Relaxed structures from a DFT study of the reaction O-GaCl2* + H2O → O-GaCl(OH)* + HCl (co-reactant's ligand exchange; following O-H* + GaCl3 → O-GaCl2* + HCl; the grafted Ga is bonded to one O and one OH of the surface) on amorphous InGaZnO4 with 6.9 OH per nm²

They can include metastable forms, forms that only their symmetry keeps from distorting, and reference structures, such as a clean host or a free molecule. Many lattices were held, and may come from another functional. Learned potentials proposed many of the starting structures, and made any amorphous part.

A slab (2 Cl, 13 Ga, 15 H, 12 In, 56 O and 12 Zn atoms), relaxed in r2SCAN+rVV10 with the first 49 atoms held:
110
Lattice="10.829 0 0 0.3179 10.7511 0 0 0 30" pbc="T T F"
H 6.159 1.301 6.038
H 9.985 6.903 6
O 6.706 1.677 6.732
H 1.831 8.44 6.737
O 10.09 6.826 6.95
O 8.868 9.608 7.05
H 6.772 5.285 7.134
O 2.513 8.651 7.381
H 3.297 10.146 7.561
Zn 3.717 7.121 7.902
Zn 6.086 3.032 8.03
O 6.423 4.947 7.963
O 2.601 5.678 8.016
In 7.698 0.346 8.124
Zn 0.766 6.134 8.088
Ga 9.493 8.29 8.071
O 3.888 10.652 8.162
O 5.386 7.717 8.442
O 4.489 2.702 9.114
O 0.259 7.92 9.051
O 1.716 3.176 9.243
Zn 1.709 9.127 9.236
Ga 4.83 9.322 9.173
O 7.258 2.042 9.269
In 2.622 1.39 9.402
H 9.552 5.044 9.396
O 10.501 5.272 9.447
O 6.345 10.305 9.376
O 8.415 7.617 9.45
In 3.377 4.463 9.578
In 6.727 6.307 9.645
O 9.246 10.389 9.787
O 0.994 0.127 9.881
O 3.435 8.629 10.243
In 5.629 1.426 10.6
O 8.09 4.944 10.619
O 4.987 5.459 10.582
Ga 10.218 0.599 10.681
O 9.913 2.411 10.734
Zn 8.079 2.971 10.749
In 10.23 7.105 10.838
In 7.68 9.351 10.783
In 0.573 3.853 10.89
O 3.678 0.929 11.12
O 2.184 5.177 11.183
Zn 4.381 7.154 11.381
O 6.287 7.765 11.385
O 6.467 2.804 11.964
Zn 2.419 8.977 11.968
O 0.547 8.531 11.873
O 6.542 0.061 11.978
O 1.543 2.359 12.246
O 10.43 5.536 12.208
Zn 5.713 4.591 12.254
Ga 8.706 4.978 12.449
O 8.741 8.305 12.469
O 10.005 0.364 12.551
Ga 2.922 1.224 12.864
O 3.285 7.352 12.891
Ga 7.081 7.541 13.083
Ga 10.238 9.345 13.094
O 8.937 3.297 13.199
O 7.195 5.713 13.22
In 2.283 5.432 13.275
O 3.015 10.153 13.321
In 6.523 1.267 13.606
In 10.792 2.205 13.632
O 4.282 4.69 13.585
O 4.408 1.719 13.94
O 5.984 8.422 14.25
Zn 4.092 8.592 14.173
O 1.047 4.037 14.575
Ga 4.794 3.368 14.72
O 1.54 1.279 14.772
O 1.268 6.627 14.751
O 10.719 9.53 14.86
O 7.733 10.707 14.948
O 6.605 2.969 14.973
Ga 8.38 3.435 15.002
Zn 1.778 10.144 14.95
H 1.794 7.311 15.223
O 9.169 5.027 15.441
O 9.582 2.116 15.503
Zn 9.129 0.276 15.742
O 2.839 8.668 15.685
Ga 6.886 9.235 15.667
Ga 0.257 5.379 15.76
O 8.206 8.007 15.968
In 1.865 2.638 16.28
O 3.825 3.546 16.295
Zn 10.177 8.499 16.513
H 3.768 4.448 16.633
Ga 8.515 6.314 16.644
H 3.239 8.808 16.553
O 5.537 9.729 16.817
H 3.976 0.587 16.875
H 10.443 2.023 17.045
O 10.332 6.675 16.999
O 1.25 4.497 17.159
O 3.206 1.048 17.265
O 9.834 10.158 17.41
O 0.378 1.786 17.628
O 7.236 5.466 17.572
H 5.862 9.834 17.718
H 2.746 0.371 17.805
H 0.846 4.545 18.033
H 6.935 5.935 18.356
Ga 10.643 0.235 18.567
Cl 1.915 9.667 18.765
Cl 9.816 0.779 20.46

A slab (2 Cl, 13 Ga, 15 H, 12 In, 56 O and 12 Zn atoms), relaxed in r2SCAN+rVV10 with the first 49 atoms held:
110
Lattice="10.829 0 0 0.3179 10.7511 0 0 0 30" pbc="T T F"
H 6.159 1.301 6.038
H 9.985 6.903 6
O 6.706 1.677 6.732
H 1.831 8.44 6.737
O 10.09 6.826 6.95
O 8.868 9.608 7.05
H 6.772 5.285 7.134
O 2.513 8.651 7.381
H 3.297 10.146 7.561
Zn 3.717 7.121 7.902
Zn 6.086 3.032 8.03
O 6.423 4.947 7.963
O 2.601 5.678 8.016
In 7.698 0.346 8.124
Zn 0.766 6.134 8.088
Ga 9.493 8.29 8.071
O 3.888 10.652 8.162
O 5.386 7.717 8.442
O 4.489 2.702 9.114
O 0.259 7.92 9.051
O 1.716 3.176 9.243
Zn 1.709 9.127 9.236
Ga 4.83 9.322 9.173
O 7.258 2.042 9.269
In 2.622 1.39 9.402
H 9.552 5.044 9.396
O 10.501 5.272 9.447
O 6.345 10.305 9.376
O 8.415 7.617 9.45
In 3.377 4.463 9.578
In 6.727 6.307 9.645
O 9.246 10.389 9.787
O 0.994 0.127 9.881
O 3.435 8.629 10.243
In 5.629 1.426 10.6
O 8.09 4.944 10.619
O 4.987 5.459 10.582
Ga 10.218 0.599 10.681
O 9.913 2.411 10.734
Zn 8.079 2.971 10.749
In 10.23 7.105 10.838
In 7.68 9.351 10.783
In 0.573 3.853 10.89
O 3.678 0.929 11.12
O 2.184 5.177 11.183
Zn 4.381 7.154 11.381
O 6.287 7.765 11.385
O 6.467 2.804 11.964
Zn 2.419 8.977 11.968
O 0.556 8.531 11.854
O 6.567 0.076 11.982
O 10.435 5.539 12.215
O 1.53 2.374 12.329
Zn 5.688 4.588 12.273
Ga 8.699 4.99 12.435
O 8.764 8.314 12.422
O 10.011 0.372 12.551
Ga 2.916 1.216 12.822
O 3.246 7.345 12.873
Ga 7.122 7.56 13.124
Ga 10.259 9.345 13.07
O 8.938 3.311 13.175
O 7.186 5.716 13.218
In 2.22 5.449 13.283
O 2.901 10.195 13.346
In 6.453 1.259 13.614
O 4.206 4.664 13.565
In 10.782 2.185 13.7
O 4.367 1.703 13.897
O 5.903 8.514 14.12
Zn 4.025 8.58 14.161
O 0.97 4.073 14.65
Ga 4.691 3.348 14.711
O 1.151 6.682 14.714
O 10.695 9.603 14.839
Ga 8.288 3.435 14.934
O 1.46 1.327 15.03
O 6.515 2.99 14.959
O 7.191 0.039 15.131
Zn 1.777 10.197 15.054
H 1.721 7.327 15.193
O 9.442 2.08 15.447
O 8.237 7.946 15.361
O 9.089 4.97 15.491
Ga 6.841 9.149 15.59
Zn 9.006 0.249 15.705
O 2.793 8.634 15.663
Ga 10.976 5.453 15.761
O 3.71 3.472 16.268
In 1.653 2.813 16.431
Ga 8.346 6.405 16.42
Zn 10.128 8.513 16.37
H 3.219 8.713 16.528
H 10.141 2.112 16.934
O 10.132 6.741 16.953
O 5.732 8.902 17.009
H 4.191 3.411 17.101
O 1.091 4.69 17.251
O 6.858 5.967 17.308
H 6.314 6.759 17.435
O 9.733 10.122 17.375
O 10.826 1.998 17.65
H 5.931 9.47 17.761
H 0.569 4.767 18.057
Cl 2.068 10.118 18.348
Ga 10.536 0.314 18.442
O 2.698 2.27 18.483
H 2.585 1.299 18.596
H 2.175 2.657 19.198
Cl 9.994 0.604 20.494

A slab (2 Cl, 13 Ga, 15 H, 12 In, 56 O and 12 Zn atoms), relaxed in r2SCAN+rVV10 with the first 49 atoms held:
110
Lattice="10.829 0 0 0.3179 10.7511 0 0 0 30" pbc="T T F"
H 6.159 1.301 6.038
H 9.985 6.903 6
O 6.706 1.677 6.732
H 1.832 8.44 6.737
O 10.09 6.826 6.95
O 8.868 9.608 7.05
H 6.772 5.285 7.134
O 2.513 8.651 7.381
H 3.297 10.146 7.561
Zn 3.717 7.121 7.902
Zn 6.086 3.032 8.03
O 6.423 4.947 7.963
O 2.601 5.678 8.016
In 7.698 0.346 8.124
Zn 0.766 6.134 8.088
Ga 9.493 8.29 8.071
O 3.888 10.652 8.162
O 5.386 7.717 8.442
O 4.489 2.702 9.114
O 0.259 7.92 9.051
O 1.716 3.176 9.243
Zn 1.709 9.127 9.236
Ga 4.83 9.322 9.173
O 7.258 2.042 9.269
In 2.622 1.39 9.402
H 9.552 5.044 9.396
O 10.501 5.272 9.447
O 8.415 7.617 9.45
O 6.345 10.305 9.376
In 3.377 4.463 9.578
In 6.727 6.307 9.645
O 9.246 10.39 9.787
O 0.994 0.127 9.881
O 3.435 8.628 10.243
In 5.629 1.426 10.6
O 8.09 4.944 10.619
O 4.987 5.459 10.582
Ga 10.218 0.599 10.681
O 9.913 2.411 10.734
Zn 8.079 2.971 10.749
In 10.23 7.105 10.838
In 7.68 9.351 10.783
In 0.573 3.853 10.89
O 3.678 0.929 11.12
O 2.184 5.177 11.183
Zn 4.381 7.154 11.381
O 6.286 7.765 11.385
O 6.467 2.804 11.964
Zn 2.419 8.978 11.968
O 0.56 8.522 11.862
O 6.582 0.075 11.994
O 1.534 2.35 12.242
O 10.404 5.52 12.204
Zn 5.683 4.58 12.3
O 9.981 0.352 12.537
Ga 8.68 4.95 12.473
O 8.761 8.302 12.466
Ga 2.921 1.216 12.854
O 3.318 7.361 12.903
Ga 7.095 7.541 13.066
Ga 10.268 9.333 13.09
O 7.17 5.719 13.221
O 8.87 3.3 13.281
In 2.286 5.454 13.266
O 3.001 10.156 13.323
In 6.588 1.313 13.606
In 10.74 2.196 13.568
O 4.236 4.638 13.633
O 4.431 1.658 13.889
O 6.046 8.463 14.233
Zn 4.138 8.622 14.17
O 0.985 4.101 14.545
Ga 4.696 3.271 14.748
O 1.24 6.722 14.668
O 1.525 1.313 14.779
O 10.758 9.568 14.843
O 6.55 3.007 14.967
Zn 1.844 10.178 15.006
O 7.413 0.1 15.123
Ga 8.378 3.438 15.171
H 1.818 7.347 15.164
O 9.163 5.109 15.45
O 9.689 2.134 15.454
Ga 0.256 5.489 15.7
O 2.875 8.65 15.684
Ga 6.903 9.294 15.67
Zn 9.234 0.311 15.762
O 8.304 8.158 16
In 1.53 2.726 16.249
O 3.678 3.281 16.325
Zn 10.314 8.585 16.529
H 3.402 8.846 16.475
Ga 8.578 6.458 16.605
H 3.644 4.152 16.745
O 5.5 9.401 16.825
O 10.389 6.759 16.999
O 1.341 4.684 17.096
H 7.131 2.691 17.215
O 7.932 3.228 17.292
H 5.471 10.203 17.355
O 10.253 10.287 17.409
H 10.085 2.472 17.543
H 7.619 4.122 17.631
O 7.32 5.688 17.674
Cl 2.4 0.385 17.768
O 0.138 2.275 17.906
H 0.951 4.783 17.972
H 6.921 6.261 18.334
Ga 0.238 0.475 18.457
Cl 0.109 0.145 20.557

A slab (1 Cl, 13 Ga, 14 H, 12 In, 56 O and 12 Zn atoms), relaxed in r2SCAN+rVV10 with the first 49 atoms held:
108
Lattice="10.829 0 0 0.3179 10.7511 0 0 0 30" pbc="T T F"
H 6.159 1.301 6.038
H 9.985 6.903 6
O 6.706 1.677 6.732
H 1.831 8.44 6.737
O 10.09 6.826 6.95
O 8.868 9.608 7.05
H 6.772 5.285 7.134
O 2.513 8.651 7.381
H 3.297 10.146 7.561
Zn 3.717 7.121 7.902
Zn 6.086 3.032 8.03
O 6.423 4.947 7.963
O 2.601 5.678 8.016
In 7.698 0.346 8.124
Zn 0.766 6.134 8.088
Ga 9.493 8.29 8.071
O 3.888 10.652 8.162
O 5.386 7.717 8.442
O 4.489 2.702 9.114
O 0.259 7.92 9.051
O 1.716 3.176 9.243
Zn 1.709 9.127 9.236
Ga 4.83 9.322 9.173
O 7.258 2.042 9.269
In 2.622 1.39 9.402
H 9.552 5.044 9.396
O 10.501 5.272 9.447
O 6.345 10.305 9.376
O 8.415 7.617 9.45
In 3.377 4.463 9.578
In 6.727 6.307 9.645
O 9.246 10.389 9.787
O 0.994 0.127 9.881
O 3.435 8.629 10.243
In 5.629 1.426 10.6
O 8.09 4.944 10.619
O 4.987 5.459 10.582
Ga 10.218 0.599 10.681
O 9.913 2.411 10.734
Zn 8.079 2.971 10.749
In 10.23 7.105 10.838
In 7.68 9.351 10.783
In 0.573 3.853 10.89
O 3.678 0.929 11.12
O 2.184 5.177 11.183
Zn 4.381 7.154 11.381
O 6.287 7.765 11.385
O 6.467 2.804 11.964
Zn 2.419 8.977 11.968
O 0.559 8.531 11.851
O 6.563 0.064 11.988
O 1.527 2.355 12.206
O 10.423 5.54 12.21
Zn 5.673 4.576 12.292
Ga 8.693 4.989 12.434
O 9.964 0.353 12.539
O 8.765 8.304 12.468
Ga 2.894 1.209 12.869
O 3.289 7.337 12.882
Ga 7.103 7.541 13.075
Ga 10.288 9.334 13.098
O 8.916 3.319 13.198
O 7.187 5.711 13.228
In 2.27 5.443 13.271
O 3.01 10.138 13.343
In 6.533 1.258 13.62
In 10.743 2.181 13.558
O 4.243 4.643 13.652
O 4.419 1.675 13.9
Zn 4.117 8.595 14.13
O 6.013 8.431 14.233
O 0.976 4.077 14.551
O 1.546 1.336 14.669
O 1.236 6.683 14.704
Ga 4.742 3.283 14.757
O 10.8 9.574 14.844
O 6.582 2.979 14.981
Ga 8.36 3.449 14.997
O 7.364 0.015 15.092
Zn 1.908 10.206 15.133
H 1.827 7.307 15.187
O 9.555 2.1 15.455
O 9.162 5.002 15.544
Zn 9.164 0.243 15.736
O 2.927 8.576 15.687
Ga 6.898 9.202 15.678
Ga 0.258 5.444 15.754
O 8.318 8.061 15.881
In 1.669 2.709 16.189
O 3.77 3.207 16.362
Zn 10.281 8.521 16.464
H 3.481 8.676 16.475
Ga 8.522 6.383 16.645
H 3.811 4.021 16.884
O 5.572 9.313 16.938
H 10.218 2.255 17.049
O 10.349 6.71 17.012
O 1.98 0.315 17.144
O 1.402 4.651 17.103
O 10.182 10.221 17.388
O 7.145 5.746 17.602
H 3.072 10.707 17.594
O 0.158 2.195 17.671
H 5.83 9.867 17.681
H 6.601 6.462 17.947
H 0.995 4.684 17.977
Ga 0.378 0.39 18.178
Cl 0.849 0.041 20.23

A slab (1 Cl, 13 Ga, 14 H, 12 In, 56 O and 12 Zn atoms), relaxed in r2SCAN+rVV10 with the first 49 atoms held:
108
Lattice="10.829 0 0 0.3179 10.7511 0 0 0 30" pbc="T T F"
H 6.159 1.301 6.038
H 9.985 6.903 6
O 6.706 1.677 6.732
H 1.831 8.44 6.737
O 10.09 6.826 6.95
O 8.868 9.608 7.05
H 6.772 5.285 7.134
O 2.513 8.651 7.381
H 3.297 10.146 7.561
Zn 3.717 7.121 7.902
Zn 6.086 3.032 8.03
O 6.423 4.947 7.963
O 2.601 5.678 8.016
In 7.698 0.346 8.124
Zn 0.766 6.134 8.088
Ga 9.493 8.29 8.071
O 3.888 10.652 8.162
O 5.386 7.717 8.442
O 4.489 2.702 9.114
O 0.259 7.92 9.051
O 1.716 3.176 9.243
Zn 1.709 9.127 9.236
Ga 4.83 9.322 9.173
O 7.258 2.042 9.269
In 2.622 1.39 9.402
H 9.552 5.044 9.396
O 10.501 5.272 9.447
O 6.345 10.305 9.376
O 8.415 7.617 9.45
In 3.377 4.463 9.578
In 6.727 6.307 9.645
O 9.246 10.389 9.787
O 0.994 0.127 9.881
O 3.435 8.629 10.243
In 5.629 1.426 10.6
O 8.09 4.944 10.619
O 4.987 5.459 10.582
Ga 10.218 0.599 10.681
O 9.913 2.411 10.734
Zn 8.079 2.971 10.749
In 10.23 7.105 10.838
In 7.68 9.351 10.783
In 0.573 3.853 10.89
O 3.678 0.929 11.12
O 2.184 5.177 11.183
Zn 4.381 7.154 11.381
O 6.287 7.765 11.385
O 6.467 2.804 11.964
Zn 2.419 8.977 11.968
O 0.562 8.53 11.845
O 6.572 0.07 11.987
O 1.525 2.362 12.217
O 10.429 5.544 12.213
Zn 5.677 4.575 12.29
Ga 8.695 4.999 12.428
O 9.965 0.353 12.536
O 8.768 8.301 12.455
Ga 2.888 1.207 12.863
O 3.283 7.334 12.885
Ga 7.106 7.546 13.076
Ga 10.285 9.332 13.087
O 8.926 3.337 13.198
O 7.193 5.715 13.233
In 2.262 5.439 13.273
O 3.006 10.139 13.337
In 6.509 1.234 13.638
In 10.737 2.176 13.568
O 4.24 4.646 13.643
O 4.404 1.673 13.908
Zn 4.106 8.583 14.145
O 6.006 8.458 14.201
O 0.969 4.061 14.577
O 1.53 1.328 14.678
O 1.247 6.665 14.732
Ga 4.729 3.288 14.751
O 10.795 9.564 14.83
O 6.568 2.977 14.98
Ga 8.348 3.441 14.984
Zn 1.892 10.208 15.111
O 7.627 10.741 15.127
H 1.831 7.295 15.21
O 9.507 2.058 15.424
O 9.155 4.955 15.627
Zn 9.117 0.209 15.745
O 2.925 8.63 15.714
Ga 6.882 9.152 15.7
Ga 0.272 5.415 15.786
O 8.333 8.023 15.805
In 1.679 2.671 16.227
O 3.767 3.249 16.36
Zn 10.306 8.506 16.438
H 3.519 8.761 16.471
Ga 8.54 6.398 16.662
H 3.733 4.104 16.813
H 10.162 2.25 16.959
O 10.368 6.706 17.022
O 5.589 9.193 16.989
O 1.437 4.638 17.125
O 1.996 0.464 17.207
O 10.212 10.205 17.365
O 10.894 2.23 17.633
H 2.781 0.159 17.68
O 7.104 6.09 17.701
H 5.796 8.525 17.655
H 1.044 4.685 18.004
Ga 0.343 0.446 18.179
H 7.228 5.382 18.341
Cl 0.742 0.144 20.253

A slab (1 Cl, 13 Ga, 14 H, 12 In, 56 O and 12 Zn atoms), relaxed in r2SCAN+rVV10 with the first 49 atoms held:
108
Lattice="10.829 0 0 0.3179 10.7511 0 0 0 30" pbc="T T F"
H 6.159 1.301 6.038
H 9.985 6.903 6
O 6.706 1.677 6.732
H 1.831 8.44 6.737
O 10.09 6.826 6.95
O 8.868 9.608 7.05
H 6.772 5.285 7.134
O 2.513 8.651 7.381
H 3.297 10.146 7.561
Zn 3.717 7.121 7.902
Zn 6.086 3.032 8.03
O 6.423 4.947 7.963
O 2.601 5.678 8.016
In 7.698 0.346 8.124
Zn 0.766 6.134 8.088
Ga 9.493 8.29 8.071
O 3.888 10.652 8.162
O 5.386 7.717 8.442
O 4.489 2.702 9.114
O 0.259 7.92 9.051
O 1.716 3.176 9.243
Zn 1.709 9.127 9.236
Ga 4.83 9.322 9.173
O 7.258 2.042 9.269
In 2.622 1.39 9.402
H 9.552 5.044 9.396
O 10.501 5.272 9.447
O 6.345 10.305 9.376
O 8.415 7.617 9.45
In 3.377 4.463 9.578
In 6.727 6.307 9.645
O 9.246 10.389 9.787
O 0.994 0.127 9.881
O 3.435 8.629 10.243
In 5.629 1.426 10.6
O 8.09 4.944 10.619
O 4.987 5.459 10.582
Ga 10.218 0.599 10.681
O 9.913 2.411 10.734
Zn 8.079 2.971 10.749
In 10.23 7.105 10.838
In 7.68 9.351 10.783
In 0.573 3.853 10.89
O 3.678 0.929 11.12
O 2.184 5.177 11.183
Zn 4.381 7.154 11.381
O 6.287 7.765 11.385
O 6.467 2.804 11.964
Zn 2.419 8.977 11.968
O 0.561 8.531 11.846
O 6.569 0.068 11.989
O 1.525 2.362 12.216
O 10.43 5.545 12.214
Zn 5.678 4.574 12.288
Ga 8.696 4.999 12.429
O 9.965 0.353 12.536
O 8.766 8.301 12.459
Ga 2.888 1.207 12.863
O 3.283 7.335 12.884
Ga 7.102 7.544 13.075
Ga 10.284 9.332 13.088
O 8.928 3.337 13.198
O 7.193 5.714 13.233
In 2.262 5.441 13.273
O 3.006 10.139 13.337
In 6.507 1.231 13.641
In 10.738 2.176 13.567
O 4.241 4.647 13.642
O 4.403 1.673 13.909
Zn 4.106 8.584 14.143
O 6.007 8.448 14.209
O 0.969 4.063 14.577
O 1.531 1.328 14.676
Ga 4.733 3.289 14.749
O 1.26 6.663 14.742
O 10.79 9.561 14.834
O 6.571 2.974 14.981
Ga 8.35 3.443 14.984
Zn 1.889 10.208 15.115
O 7.622 10.735 15.132
H 1.845 7.295 15.22
O 9.506 2.057 15.424
O 9.154 4.96 15.624
Zn 9.114 0.207 15.747
O 2.921 8.626 15.711
Ga 6.871 9.151 15.713
Ga 0.275 5.417 15.788
O 8.322 8.03 15.858
In 1.688 2.676 16.22
O 3.774 3.252 16.36
Zn 10.3 8.506 16.45
H 3.52 8.761 16.464
Ga 8.541 6.39 16.681
H 3.739 4.109 16.81
H 10.172 2.248 16.954
O 10.371 6.702 17.027
O 5.552 9.202 16.979
O 1.445 4.64 17.123
O 2.003 0.455 17.198
O 10.22 10.21 17.367
O 0.077 2.231 17.626
H 2.79 0.142 17.662
O 7.113 6.046 17.719
H 5.746 8.546 17.66
H 1.054 4.682 18.004
Ga 0.354 0.448 18.176
H 7.23 5.299 18.312
Cl 0.752 0.16 20.253

A slab (1 Cl, 13 Ga, 14 H, 12 In, 56 O and 12 Zn atoms), relaxed in r2SCAN+rVV10 with the first 49 atoms held:
108
Lattice="10.829 0 0 0.3179 10.7511 0 0 0 30" pbc="T T F"
H 6.159 1.301 6.038
H 9.985 6.903 6
O 6.706 1.677 6.732
H 1.832 8.44 6.737
O 10.09 6.826 6.95
O 8.868 9.608 7.05
H 6.772 5.285 7.134
O 2.513 8.651 7.381
H 3.297 10.146 7.561
Zn 3.717 7.121 7.902
Zn 6.086 3.032 8.03
O 6.423 4.947 7.963
O 2.601 5.678 8.016
In 7.698 0.346 8.124
Zn 0.766 6.134 8.088
Ga 9.493 8.29 8.071
O 3.888 10.652 8.162
O 5.386 7.717 8.442
O 4.489 2.702 9.114
O 0.259 7.92 9.051
O 1.716 3.176 9.243
Zn 1.709 9.127 9.236
Ga 4.83 9.322 9.173
O 7.258 2.042 9.269
In 2.622 1.39 9.402
H 9.552 5.044 9.396
O 10.501 5.272 9.447
O 8.415 7.617 9.45
O 6.345 10.305 9.376
In 3.377 4.463 9.578
In 6.727 6.307 9.645
O 9.246 10.39 9.787
O 0.994 0.127 9.881
O 3.435 8.628 10.243
In 5.629 1.426 10.6
O 8.09 4.944 10.619
O 4.987 5.459 10.582
Ga 10.218 0.599 10.681
O 9.913 2.411 10.734
Zn 8.079 2.971 10.749
In 10.23 7.105 10.838
In 7.68 9.351 10.783
In 0.573 3.853 10.89
O 3.678 0.929 11.12
O 2.184 5.177 11.183
Zn 4.381 7.154 11.381
O 6.286 7.765 11.385
O 6.467 2.804 11.964
Zn 2.419 8.978 11.968
O 0.558 8.532 11.852
O 6.562 0.064 11.988
O 1.527 2.355 12.205
O 10.423 5.54 12.209
Zn 5.674 4.575 12.292
Ga 8.693 4.989 12.434
O 9.964 0.353 12.539
O 8.763 8.303 12.471
Ga 2.894 1.21 12.868
O 3.292 7.339 12.884
Ga 7.1 7.54 13.073
Ga 10.286 9.335 13.1
O 8.915 3.318 13.197
O 7.187 5.71 13.227
In 2.272 5.444 13.27
O 3.011 10.139 13.341
In 6.536 1.259 13.62
In 10.741 2.182 13.557
O 4.244 4.642 13.652
O 4.42 1.675 13.899
Zn 4.118 8.599 14.133
O 6.016 8.426 14.24
O 0.976 4.078 14.549
O 1.54 1.335 14.666
O 1.237 6.685 14.701
Ga 4.742 3.283 14.757
O 10.795 9.57 14.847
O 6.583 2.979 14.981
Ga 8.361 3.455 14.997
O 7.373 0.008 15.083
Zn 1.901 10.207 15.127
H 1.827 7.311 15.184
O 9.553 2.104 15.456
O 9.162 5.011 15.535
Zn 9.164 0.247 15.743
O 2.922 8.584 15.688
Ga 6.894 9.207 15.684
Ga 0.261 5.446 15.751
O 8.308 8.067 15.934
In 1.668 2.707 16.188
O 3.767 3.212 16.36
Zn 10.276 8.524 16.476
H 3.475 8.69 16.476
Ga 8.528 6.376 16.661
H 3.796 4.032 16.872
O 5.554 9.351 16.924
O 10.356 6.709 17.013
O 1.985 0.342 17.146
H 10.213 2.264 17.052
O 1.41 4.654 17.097
O 10.19 10.228 17.391
O 7.176 5.69 17.619
H 3.087 10.746 17.589
O 0.153 2.206 17.674
H 5.83 9.862 17.692
H 1.005 4.692 17.972
H 6.632 6.379 18.013
Ga 0.383 0.403 18.181
Cl 0.847 0.054 20.235

A slab (1 Cl, 13 Ga, 14 H, 12 In, 56 O and 12 Zn atoms), relaxed in r2SCAN+rVV10 with the first 49 atoms held:
108
Lattice="10.829 0 0 0.3179 10.7511 0 0 0 30" pbc="T T F"
H 6.159 1.301 6.038
H 9.985 6.903 6
O 6.706 1.677 6.732
H 1.831 8.44 6.737
O 10.09 6.826 6.95
O 8.868 9.608 7.05
H 6.772 5.285 7.134
O 2.513 8.651 7.381
H 3.297 10.146 7.561
Zn 3.717 7.121 7.902
Zn 6.086 3.032 8.03
O 6.423 4.947 7.963
O 2.601 5.678 8.016
In 7.698 0.346 8.124
Zn 0.766 6.134 8.088
Ga 9.493 8.29 8.071
O 3.888 10.652 8.162
O 5.386 7.717 8.442
O 4.489 2.702 9.114
O 0.259 7.92 9.051
O 1.716 3.176 9.243
Zn 1.709 9.127 9.236
Ga 4.83 9.322 9.173
O 7.258 2.042 9.269
In 2.622 1.39 9.402
H 9.552 5.044 9.396
O 10.501 5.272 9.447
O 6.345 10.305 9.376
O 8.415 7.617 9.45
In 3.377 4.463 9.578
In 6.727 6.307 9.645
O 9.246 10.389 9.787
O 0.994 0.127 9.881
O 3.435 8.629 10.243
In 5.629 1.426 10.6
O 8.09 4.944 10.619
O 4.987 5.459 10.582
Ga 10.218 0.599 10.681
O 9.913 2.411 10.734
Zn 8.079 2.971 10.749
In 10.23 7.105 10.838
In 7.68 9.351 10.783
In 0.573 3.853 10.89
O 3.678 0.929 11.12
O 2.184 5.177 11.183
Zn 4.381 7.154 11.381
O 6.287 7.765 11.385
O 6.467 2.804 11.964
Zn 2.419 8.977 11.968
O 0.553 8.536 11.847
O 6.558 0.066 11.99
O 10.432 5.54 12.209
O 1.53 2.362 12.276
Zn 5.679 4.577 12.29
Ga 8.699 4.993 12.433
O 9.981 0.361 12.543
O 8.752 8.296 12.458
Ga 2.915 1.217 12.844
O 3.294 7.358 12.895
Ga 7.087 7.538 13.074
Ga 10.257 9.336 13.08
O 8.922 3.325 13.194
O 7.188 5.709 13.223
In 2.263 5.451 13.276
O 2.967 10.17 13.334
In 6.523 1.267 13.625
In 10.749 2.191 13.629
O 4.234 4.653 13.628
O 4.4 1.685 13.908
O 5.995 8.423 14.226
Zn 4.091 8.611 14.185
O 0.978 4.075 14.594
O 1.225 6.689 14.704
Ga 4.719 3.306 14.752
O 10.725 9.541 14.833
O 1.459 1.313 14.855
O 6.557 3 14.962
Ga 8.328 3.483 14.983
Zn 1.796 10.178 15.027
O 7.34 0.019 15.091
H 1.793 7.327 15.193
O 9.483 2.113 15.455
O 9.145 5.035 15.516
Zn 9.139 0.248 15.741
O 2.843 8.669 15.705
Ga 6.861 9.215 15.683
Ga 0.244 5.458 15.762
O 8.279 8.088 15.952
In 1.665 2.75 16.305
O 3.764 3.297 16.356
Zn 10.252 8.539 16.516
H 3.391 8.865 16.483
Ga 8.5 6.389 16.652
O 5.465 9.328 16.845
H 3.83 4.119 16.859
H 10.137 2.293 16.971
O 10.326 6.718 17.019
O 1.398 4.716 17.137
H 5.457 10.129 17.378
O 10.23 10.261 17.36
O 7.135 5.684 17.579
O 10.856 2.281 17.661
Cl 2.411 0.503 17.846
H 0.979 4.794 18.003
H 6.614 6.365 18.017
Ga 0.157 0.54 18.389
O 10.785 0.304 20.144
H 0.674 0.69 20.653
